Relaxed point defects in Ir3Al5Bi4O18 (P2)

Each is one defect in a periodic cell, named by the atoms that it adds and removes. Nearby atoms may have rearranged, and its site needn't be the most stable one. Unless it was free, the lattice is the bulk crystal's, which may come from another functional.

Al in place of one O atom (Al11Bi8Ir6O35, charge +2, atomic moments summing to 0.6 μB), loosely relaxed in r2SCAN:
60
Lattice="0.0181 6.0225 -7.9439 -0.0181 6.0225 7.9439 8.0971 6.0225 0.0234" pbc="T T T"
O 5.748 10.464 -6.95
O 3.409 9.127 -6.719
Bi 5.401 11.868 -5.338
O 7.587 12.011 -5.212
O 1.703 7.506 -5.129
Al 2.632 9.046 -5.138
Ir 8.057 13.587 -3.999
Ir 0.014 4.52 -3.924
O 6.203 13.59 -2.974
O 0.609 9.05 -2.799
Bi 2.709 5.698 -2.726
O 0.565 6.097 -2.717
O 6.452 7.45 -2.675
O 6.482 10.606 -2.651
O 0.442 3.005 -2.624
Al 3.476 9.016 -2.498
Al 6.621 9.022 -1.85
O 2.519 7.74 -1.434
O 2.538 10.308 -1.276
Bi 6.691 12.34 -1.302
Al 1.221 9.038 -1.158
O 4.839 9.111 -1.229
O 4.534 5.824 -1.14
O 4.543 11.948 -1.145
Al 1.251 2.984 -1.033
O 2.219 4.455 -0.811
O 7.641 8.957 -0.288
Al 3.987 4.397 0.04
Ir 4.071 7.515 -0.048
O 0.004 9.036 0.039
Al 4.078 10.49 -0.009
Ir 4.013 13.572 0.035
O 5.719 10.511 0.95
O 3.372 9.144 1.026
O 3.535 5.926 1.138
O 3.497 11.893 1.129
O 5.813 13.541 1.07
O 5.716 7.448 1.168
Al 6.616 8.993 1.192
Al 6.786 15.05 1.221
Bi 1.363 6.103 1.27
Bi 1.329 12.018 1.279
Bi 5.414 12.003 2.56
O 7.412 9.034 2.708
Al 2.737 9.072 2.683
O 7.595 12.076 2.689
O 1.683 4.563 2.796
O 1.766 7.566 2.839
O 1.715 10.542 2.838
O 7.361 15.067 2.881
Ir 8.055 10.518 3.92
Ir -0.005 7.523 3.996
O 3.929 9.172 3.954
O 6.26 10.511 4.98
Al 5.202 9.066 5.135
O 0.567 5.946 5.201
Bi 2.727 6.167 5.223
Bi 6.692 11.77 6.644
O 4.631 9.151 6.818
O 2.145 7.487 7.045

Al in place of one O atom (Al11Bi8Ir6O35, charge -4, atomic moments summing to 0.7 μB), loosely relaxed in r2SCAN:
60
Lattice="0.0181 6.0225 -7.9439 -0.0181 6.0225 7.9439 8.0971 6.0225 0.0234" pbc="T T T"
O 5.722 10.31 -7.008
Al 2.313 8.221 -6.697
O 7.642 12.259 -5.267
Bi 5.388 11.989 -5.076
O 2.117 8.056 -4.964
Ir 0.085 4.679 -4.08
Ir 0.13 7.765 -4.14
Al 2.469 9.457 -3.983
O 4.149 9.672 -3.778
O 6.262 13.733 -3.439
O 6.252 7.714 -3.004
O 0.742 3.155 -2.893
O 6.521 10.66 -2.875
O 0.483 6.275 -2.822
O 1.122 9.18 -2.782
Bi 3.046 12.156 -2.81
Al 5.426 9.264 -2.656
Bi 2.665 5.644 -2.614
O 4.615 11.521 -1.377
Bi 6.646 6.218 -1.346
Al 1.293 3.037 -1.215
Bi 6.79 12.181 -1.247
O 4.42 5.737 -1.081
O 4.713 8.998 -1.069
Al 1.36 8.895 -1.014
O 2.304 7.381 -0.944
O 2.253 10.334 -0.552
O 7.933 8.557 -0.27
O 7.978 14.612 -0.129
Al 4.061 10.38 -0.015
Ir 4.122 13.576 -0.026
Al 4.139 4.288 0.059
Ir 4.09 7.418 0.079
O 2.195 3.772 0.282
Bi 1.024 11.787 0.811
O 5.849 10.455 0.883
Al 6.799 8.956 1.028
O 3.691 11.868 1.056
Al 6.785 14.967 1.118
O 3.58 5.785 1.233
O 5.792 7.493 1.243
O 3.59 9.051 1.219
O 5.79 13.478 1.198
Bi 1.423 6.077 1.275
O 7.729 9.24 2.494
O 1.719 10.655 2.634
Bi 5.281 11.814 2.566
Al 2.737 9.179 2.736
O 7.528 12.114 2.732
O 7.547 15.198 2.684
O 1.784 7.668 2.866
O 1.796 4.809 3.037
O 3.959 9.581 3.94
Ir 8.07 13.688 3.943
Ir 8.072 10.66 3.979
Al 5.267 9.134 5.033
O 6.326 10.582 5.083
O 0.358 6.144 5.252
O 2.399 7.637 6.657
O 4.623 9.145 6.685

Ir in place of one O atom (Al10Bi8Ir7O35, charge +1), loosely relaxed in r2SCAN:
60
Lattice="0.0181 6.0225 -7.9439 -0.0181 6.0225 7.9439 8.0971 6.0225 0.0234" pbc="T T T"
O 5.739 10.512 -6.923
O 3.441 9.135 -6.816
Bi 1.414 6.108 -6.628
Al 2.785 9.077 -5.207
O 7.564 12.083 -5.225
O 1.82 7.569 -5.054
Ir 0.017 4.522 -3.997
Ir 0.014 7.561 -3.98
O 4.033 9.174 -3.927
O 6.327 7.534 -2.872
O 6.389 10.604 -2.86
O 6.302 13.568 -2.893
O 0.725 3.045 -2.81
Al 5.471 9.098 -2.832
Bi 2.733 5.764 -2.671
O 0.527 6.031 -2.719
O 0.868 8.942 -2.73
Bi 2.708 12.065 -2.541
Ir 2.919 8.291 -2.188
Bi 6.719 6.034 -1.306
Bi 6.738 12.139 -1.32
O 4.719 9.19 -1.181
Al 1.287 3.033 -1.135
O 4.579 5.834 -1.136
O 4.572 11.896 -1.116
Al 1.2 9.228 -0.944
O 2.25 10.688 -0.85
O 2.272 4.511 -0.846
Ir 3.999 7.537 -0.072
Al 4.026 4.416 -0.007
O 8.049 8.884 -0.026
Al 4.064 10.483 0.045
Ir 4.078 13.567 0.018
O 7.952 15.014 0.06
O 5.752 10.46 0.979
O 3.538 5.936 1.112
O 5.781 7.493 1.088
O 3.348 9.129 1.062
Al 6.792 8.992 1.153
O 3.57 11.929 1.188
O 5.774 13.499 1.191
Al 6.685 15.044 1.239
Bi 1.393 6.093 1.307
Bi 5.384 5.972 2.575
Bi 5.417 11.871 2.615
O 1.796 4.554 2.827
Al 2.775 9.066 2.75
O 7.447 9.055 2.781
O 1.718 10.531 2.78
O 7.594 11.982 2.787
O 1.809 7.546 2.892
O 7.322 15.058 2.868
O 4.1 9.099 3.896
Ir 0.097 4.461 3.978
Ir 0.008 7.549 3.98
O 6.418 10.509 5.095
O 0.548 6.017 5.243
Al 5.317 9.071 5.156
O 2.318 7.585 6.849
O 4.686 9.146 6.813

Ir in place of one O atom (Al10Bi8Ir7O35, charge -1), loosely relaxed in r2SCAN:
60
Lattice="0.0181 6.0225 -7.9439 -0.0181 6.0225 7.9439 8.0971 6.0225 0.0234" pbc="T T T"
O 3.266 9.138 -6.971
O 5.749 10.484 -7.002
Al 2.443 9.037 -5.442
Bi 5.293 11.915 -5.324
O 1.62 7.494 -5.228
O 7.516 11.932 -5.134
Ir 4.057 9.936 -3.959
Ir 8.026 13.541 -3.981
Ir 0.113 4.468 -3.899
O 0.88 2.952 -2.767
O 0.646 9.033 -2.81
O 6.297 13.527 -2.82
O 0.574 6.059 -2.695
O 6.496 7.493 -2.696
Bi 2.727 6.014 -2.569
O 6.587 10.541 -2.632
Bi 2.827 11.914 -2.599
Al 5.673 9.037 -2.48
Al 1.301 9.058 -1.167
Bi 6.777 12.146 -1.202
Al 1.338 3.049 -1.066
O 4.633 5.888 -1.136
O 4.627 11.868 -1.056
O 2.383 4.532 -1.044
O 2.274 7.538 -1.042
O 4.853 9.138 -0.95
O 2.369 10.483 -0.919
O 0.001 3.38 -0.001
Al 4.052 4.415 -0.041
Ir 4.092 7.526 0.016
O 0.002 9.086 0
Ir 4.008 13.549 0.006
Al 4.048 10.438 0.063
O 5.997 7.473 0.795
O 3.473 5.846 1.078
O 3.407 9.109 1.15
Al 6.762 9.071 1.089
O 5.717 10.555 1.066
O 5.827 13.561 1.063
Bi 1.323 6.124 1.224
Bi 1.289 11.902 1.232
O 3.466 11.911 1.158
Al 6.799 15.081 1.189
Bi 5.373 12.038 2.59
O 1.512 4.519 2.653
O 7.525 12.082 2.717
O 1.802 7.505 2.842
Al 2.783 9.019 2.796
O 7.219 8.975 2.789
O 7.453 15.056 2.832
O 1.781 10.507 2.854
Ir 7.987 10.491 3.921
Ir 0.074 7.518 4.003
O 4.041 9.085 3.983
O 6.301 10.506 5.112
O 0.584 5.91 5.156
Al 5.298 9.019 5.17
Bi 6.792 11.903 6.733
O 4.675 9.109 6.817
O 2.084 7.473 7.172

Ir in place of one O atom (Al10Bi8Ir7O35, charge -3), loosely relaxed in r2SCAN:
60
Lattice="0.0181 6.0225 -7.9439 -0.0181 6.0225 7.9439 8.0971 6.0225 0.0234" pbc="T T T"
O 5.95 10.614 -7.258
Ir 4.272 9.052 -5.695
Bi 5.326 11.675 -5.28
O 1.598 7.501 -5.152
O 7.514 11.963 -5.201
Al 2.27 9.022 -4.439
Ir 0.093 4.47 -3.997
Ir 7.988 13.555 -4.024
O 3.786 9.559 -3.583
O 6.241 7.594 -2.994
O 1.014 9.033 -3
O 6.386 10.521 -2.958
Bi 2.826 5.761 -2.787
O 0.606 6.07 -2.849
O 0.887 3.025 -2.707
Al 5.305 9.13 -2.743
O 6.355 13.605 -2.726
Bi 2.762 12.133 -2.497
Al 1.508 9.084 -1.252
Bi 6.665 6.103 -1.223
O 2.305 7.504 -1.151
O 4.653 11.854 -1.243
Bi 6.782 12.005 -1.19
O 4.485 5.884 -1.124
O 4.715 9.049 -1.104
O 2.494 10.56 -1.052
Al 1.273 2.919 -0.975
O 2.196 4.26 -0.294
O 0.23 9.437 -0.151
Al 4.028 4.398 -0.041
Ir 4.004 7.507 0.027
O 7.967 8.588 0.001
Al 4.214 10.465 -0.001
Ir 4.233 13.681 0.08
O 6.274 13.639 0.383
O 5.911 10.484 0.691
Al 6.984 15.164 0.935
Al 6.681 8.963 1.129
O 3.423 9.185 1.101
O 3.609 11.932 1.12
O 3.536 5.84 1.189
O 5.714 7.442 1.153
Bi 1.437 11.972 1.232
Bi 1.367 5.976 1.282
O 7.555 15.058 2.624
Al 2.834 9.025 2.758
O 7.225 9.095 2.811
O 7.423 12.126 2.817
O 1.592 4.557 2.875
O 1.835 7.531 2.879
O 1.884 10.567 2.911
Bi 5.024 12.627 2.908
O 4.088 8.972 3.95
Ir 0.029 7.59 3.954
Ir 7.965 10.586 3.982
Al 5.341 9.052 5.144
O 6.27 10.59 5.161
O 0.516 6.056 5.261
O 4.578 9.186 6.728
O 2.295 7.466 7.16

Ir in place of one O atom (Al10Bi8Ir7O35, charge -4, atomic moments summing to 0.8 μB), loosely relaxed in r2SCAN:
60
Lattice="0.0181 6.0225 -7.9439 -0.0181 6.0225 7.9439 8.0971 6.0225 0.0234" pbc="T T T"
O 6.027 10.628 -7.323
Ir 4.344 9.023 -5.693
O 1.574 7.532 -5.201
Bi 5.248 11.608 -5.246
O 7.469 11.961 -5.19
Al 2.296 9.046 -4.503
Ir 0.088 4.473 -4.006
Ir 7.98 13.563 -4.039
O 3.779 9.596 -3.592
O 6.231 7.577 -3.002
O 1.036 9.037 -3.035
O 6.377 10.512 -2.984
O 0.59 6.076 -2.859
Al 5.298 9.112 -2.776
O 0.898 3.032 -2.696
Bi 2.821 5.757 -2.743
O 6.367 13.613 -2.714
Bi 2.769 12.155 -2.515
Al 1.521 9.085 -1.287
O 4.656 11.855 -1.261
Bi 6.661 6.073 -1.154
O 2.295 7.503 -1.152
Bi 6.787 11.993 -1.199
O 4.479 5.88 -1.094
O 4.714 9.068 -1.133
O 2.495 10.566 -1.071
Al 1.284 2.922 -0.966
O 2.188 4.264 -0.269
O 0.271 9.386 -0.147
Al 4.021 4.386 0.043
Ir 4.003 7.531 0.018
O 7.982 8.593 0.01
Al 4.217 10.47 -0.017
Ir 4.253 13.662 0.078
O 6.297 13.627 0.36
O 5.921 10.481 0.659
Al 7 15.155 0.918
O 5.722 7.443 1.116
Al 6.681 8.96 1.119
O 3.443 9.205 1.113
O 3.607 11.924 1.109
O 3.504 5.919 1.179
Bi 1.439 11.971 1.223
Bi 1.347 6.002 1.273
O 7.557 15.056 2.616
Al 2.842 9.033 2.768
O 7.215 9.109 2.802
O 7.406 12.141 2.826
O 1.576 4.582 2.865
O 1.826 7.55 2.878
O 1.889 10.573 2.913
Bi 4.963 12.523 3.018
Ir 0.019 7.595 3.961
O 4.065 8.941 3.993
Ir 7.959 10.595 3.983
Al 5.334 9.05 5.177
O 6.293 10.564 5.206
O 0.526 6.059 5.258
O 4.571 9.202 6.759
O 2.298 7.465 7.181

Bi in place of one O atom (Al10Bi9Ir6O35, charge +1), loosely relaxed in r2SCAN:
60
Lattice="0.0181 6.0225 -7.9439 -0.0181 6.0225 7.9439 8.0971 6.0225 0.0234" pbc="T T T"
O 5.667 10.449 -6.836
O 3.194 9.097 -6.75
O 1.492 7.422 -5.392
Bi 5.369 11.977 -5.287
O 7.528 11.93 -5.157
Bi 3.613 9.006 -4.051
Ir 8.048 13.536 -3.99
Ir 0.093 4.494 -3.861
O 0.598 9.034 -2.809
O 6.336 13.59 -2.775
O 0.798 3.008 -2.694
O 0.539 6.091 -2.669
Bi 2.724 5.973 -2.564
O 6.577 7.483 -2.565
O 6.571 10.587 -2.599
Bi 2.723 11.982 -2.578
Al 5.783 9.031 -2.524
Al 1.27 9.06 -1.178
Bi 6.759 12.219 -1.178
Al 1.438 3.001 -1.102
O 4.587 5.888 -1.072
O 2.3 7.57 -1.084
O 4.77 9.117 -1.087
O 4.591 11.951 -1.091
O 2.391 10.465 -1.006
O 2.329 4.526 -0.872
Ir 4.051 7.553 0.026
Al 4.074 10.457 0.009
O 8.072 15.144 0.042
Al 3.99 4.435 0.09
Ir 4.001 13.567 0.078
O 0.297 2.992 0.289
O 5.8 10.519 0.934
O 5.856 7.478 1.023
Al 6.734 9.023 1.115
O 3.398 9.169 1.147
O 3.489 5.93 1.18
O 3.503 11.881 1.156
O 5.771 13.581 1.169
Bi 1.337 6.328 1.271
Bi 1.311 11.695 1.26
Al 6.785 15.077 1.252
Al 1.411 2.998 1.782
O 1.468 4.585 2.564
Bi 5.375 11.985 2.631
O 7.523 9.024 2.685
Al 2.849 9.041 2.83
O 7.538 12.143 2.764
O 1.831 7.565 2.94
O 7.527 15.058 2.853
O 1.836 10.519 2.981
Ir 8.026 10.54 3.944
O 4.115 8.994 4.005
Ir 0.073 7.545 4.076
O 6.317 10.519 5.132
O 0.522 5.933 5.254
Al 5.3 9.043 5.266
Bi 6.755 11.837 6.777
O 4.652 9.161 6.912
O 2.215 7.436 7.003

Bi in place of one O atom (Al10Bi9Ir6O35, charge +3), loosely relaxed in r2SCAN:
60
Lattice="0.0181 6.0225 -7.9439 -0.0181 6.0225 7.9439 8.0971 6.0225 0.0234" pbc="T T T"
O 3.184 9.122 -6.88
O 5.685 10.437 -6.944
Bi 5.415 11.876 -5.339
O 7.591 12.065 -5.215
O 1.857 7.468 -5.05
Ir 0.082 7.589 -4.042
Ir 8.099 10.573 -3.924
Bi 3.684 8.782 -3.119
O 6.279 13.623 -3.007
O 0.914 9.066 -2.876
O 0.441 3.029 -2.676
Bi 2.723 5.695 -2.706
O 0.533 6.132 -2.732
O 6.437 7.495 -2.688
O 6.47 10.613 -2.674
Bi 2.731 11.986 -2.557
Al 6.631 9.057 -1.833
O 2.528 7.738 -1.312
Bi 6.715 12.366 -1.313
O 4.532 5.835 -1.164
Al 1.278 3.001 -1.12
Al 1.303 9.093 -1.119
O 4.871 9.12 -1.135
O 4.589 11.919 -1.096
O 2.195 4.506 -0.885
O 2.342 10.548 -0.874
O 7.685 8.963 -0.334
Al 3.965 4.416 0.009
Ir 4.114 7.531 -0.014
Al 4.096 10.471 0.046
Ir 3.984 13.569 0.017
O 8.047 15.029 -0.016
O 5.749 10.481 1.043
O 3.542 5.931 1.127
O 3.399 9.118 1.08
O 5.768 13.545 1.087
O 5.753 7.498 1.238
Al 6.7 9 1.161
Bi 1.385 11.915 1.237
O 3.546 11.909 1.179
Al 6.762 15.043 1.191
Bi 1.401 6.308 1.277
Al 1.806 3.06 2.151
O 8.005 9.048 2.361
Bi 5.422 12.003 2.588
Al 2.791 9.096 2.741
O 7.615 12.056 2.687
O 1.785 4.697 2.786
O 1.711 10.527 2.833
O 1.797 7.613 2.92
O 7.367 15.085 2.856
Ir 0.085 4.501 3.875
O 4.008 9.299 3.964
Ir 8.076 13.559 4.018
O 6.397 10.472 5.01
O 0.502 5.947 5.198
Al 5.261 9.086 5.15
Bi 6.704 11.811 6.647
O 4.604 9.15 6.8
O 2.132 7.497 6.997

Bi in place of one O atom (Al10Bi9Ir6O35, charge -1), loosely relaxed in r2SCAN:
60
Lattice="0.0181 6.0225 -7.9439 -0.0181 6.0225 7.9439 8.0971 6.0225 0.0234" pbc="T T T"
O 5.782 10.51 -6.907
O 3.489 9.072 -6.755
Bi 1.414 6.137 -6.571
Bi 5.422 11.921 -5.248
O 1.77 7.686 -5.073
Al 2.811 9.187 -5.149
O 7.678 12.03 -5.113
O 4.204 9.623 -4.125
Ir 0.098 4.521 -3.888
Ir 8.059 13.651 -3.897
O 6.277 7.618 -2.995
Al 5.356 9.172 -2.854
O 6.452 10.6 -2.825
O 6.277 13.566 -2.848
Bi 2.711 4.918 -2.688
O 0.277 9.231 -2.692
O 0.625 2.997 -2.606
O 0.444 6.081 -2.635
Bi 2.662 11.984 -2.587
Bi 2.728 7.683 -2.306
Bi 6.573 6.237 -1.283
Bi 6.746 12.134 -1.272
O 4.548 11.881 -1.158
O 4.511 5.675 -1.135
O 4.816 9.18 -1.147
Al 1.056 9.299 -1.12
Al 1.225 2.863 -0.957
O 2.273 10.596 -0.935
O 2.172 4.341 -0.616
Ir 4.15 7.469 -0.121
Al 4.079 10.436 -0.011
Ir 4.075 13.529 0.012
Al 4.08 4.363 0.101
O 8.049 15.038 0.146
O 8.028 8.632 0.152
O 3.43 9.074 1.006
O 5.794 10.476 0.986
O 3.602 5.899 1.16
Bi 1.449 6.135 1.242
O 3.575 11.883 1.162
O 5.784 13.554 1.159
Al 6.735 8.958 1.258
Al 6.738 15.066 1.255
O 5.851 7.462 1.376
Bi 5.455 11.926 2.608
O 7.622 12.195 2.628
Al 2.865 9.011 2.668
O 1.695 4.591 2.839
O 1.829 10.514 2.839
O 1.845 7.566 2.889
O 7.329 9.128 2.882
O 7.414 15.138 2.857
O 4.196 8.997 3.814
Ir 0.017 7.616 3.975
Ir 7.994 10.657 3.961
O 6.223 10.681 5.022
Al 5.355 9.093 5.146
O 0.483 6.095 5.273
O 4.649 9.122 6.798
O 2.303 7.475 6.887

Bi in place of one O atom (Al10Bi9Ir6O35, charge -3), loosely relaxed in r2SCAN:
60
Lattice="0.0181 6.0225 -7.9439 -0.0181 6.0225 7.9439 8.0971 6.0225 0.0234" pbc="T T T"
O 5.789 10.45 -6.845
O 3.553 9.008 -6.672
Bi 1.463 6.197 -6.58
Bi 5.514 11.92 -5.283
Al 2.741 9.18 -5.139
O 7.731 12.082 -5.121
O 1.739 7.702 -4.974
O 3.949 9.599 -3.927
Ir 8.006 13.682 -3.877
Ir 0.145 4.586 -3.842
O 6.138 7.651 -3.505
Bi 3.369 5.449 -3.024
Al 5.302 9.099 -2.904
O 6.436 10.513 -2.765
O 6.253 13.537 -2.796
O 0.22 9.294 -2.694
Bi 2.701 11.977 -2.656
O 0.693 3.057 -2.628
O 0.471 6.188 -2.566
Bi 2.283 7.755 -1.868
O 4.489 8.989 -1.294
Bi 6.841 6.164 -1.162
O 4.522 11.848 -1.184
Bi 6.718 12.051 -1.192
Al 1.359 2.946 -1.009
O 4.595 5.733 -1
Al 0.518 9.911 -1.041
O 2.202 10.602 -0.998
O 2.211 4.365 -0.438
Ir 3.977 7.395 0.039
Al 4.104 10.36 -0.038
Ir 4.086 13.492 0.031
O 0.135 2.453 0.141
Al 4.014 4.34 0.11
O 8.015 14.732 0.077
O 5.889 10.276 0.56
O 5.935 7.342 1.146
Al 6.822 8.885 1.113
O 3.412 9.123 1.102
O 3.626 11.816 1.147
Bi 1.469 6.131 1.2
O 5.751 13.555 1.218
O 3.628 5.818 1.32
Al 6.764 15.01 1.264
O 7.691 12.263 2.59
O 1.63 4.569 2.809
Al 2.851 9.038 2.767
O 7.248 9.099 2.804
Bi 5.438 11.931 2.762
O 7.608 15.246 2.777
O 1.926 7.544 2.966
O 1.887 10.599 2.965
Ir 0.051 7.673 3.902
O 4.176 8.854 3.889
Ir 7.934 10.666 3.882
O 6.177 10.658 5.013
O 0.497 6.098 5.141
Al 5.327 9.054 5.195
O 2.372 7.491 6.796
O 4.663 9.109 6.853

Bi in place of one O atom (Al10Bi9Ir6O35, charge +2, atomic moments summing to 0.8 μB), loosely relaxed in r2SCAN:
60
Lattice="0.0181 6.0225 -7.9439 -0.0181 6.0225 7.9439 8.0971 6.0225 0.0234" pbc="T T T"
O 3.156 9.134 -6.892
O 5.662 10.441 -6.916
Bi 5.404 11.923 -5.347
O 7.584 12.037 -5.233
O 1.811 7.412 -5.118
Ir 0.064 7.566 -4.054
Ir 8.102 10.554 -3.933
Bi 3.966 9.083 -3.346
O 6.306 13.621 -2.959
O 0.822 9.039 -2.85
O 0.473 3.017 -2.683
O 0.502 6.114 -2.743
O 6.492 10.603 -2.658
Bi 2.717 6.01 -2.598
O 6.489 7.469 -2.631
Bi 2.747 11.998 -2.574
Al 6.665 9.048 -1.816
Bi 6.739 12.346 -1.283
Al 1.319 3.038 -1.132
O 4.562 5.852 -1.138
Al 1.311 9.061 -1.132
O 4.9 9.144 -1.148
O 4.6 11.937 -1.096
O 2.283 7.534 -1.013
O 2.232 4.54 -0.921
O 2.376 10.51 -0.913
O 7.726 9.055 -0.33
Al 3.957 4.429 0
Ir 4.11 7.546 -0.011
Al 4.096 10.47 0.03
Ir 3.975 13.578 0.018
O 8.039 15.123 -0.016
O 3.52 5.947 1.125
O 5.827 7.498 1.127
Al 6.707 9.032 1.14
O 3.407 9.134 1.085
O 5.739 10.504 1.052
O 5.785 13.551 1.067
Bi 1.365 6.245 1.243
Bi 1.363 11.841 1.217
O 3.528 11.909 1.157
Al 6.762 15.062 1.194
Al 1.784 3.021 2.149
O 7.98 9.038 2.364
Bi 5.393 12.04 2.596
Al 2.784 9.062 2.74
O 7.582 12.044 2.706
O 1.781 4.648 2.823
O 1.72 10.498 2.844
O 7.389 15.055 2.849
O 1.762 7.589 2.859
Ir 0.053 4.479 3.892
O 4.031 9.117 3.933
Ir -0.009 7.512 4
O 6.344 10.483 4.99
O 0.506 5.92 5.202
Al 5.248 9.064 5.154
Bi 6.727 11.76 6.667
O 4.614 9.157 6.81
O 2.101 7.506 7.056
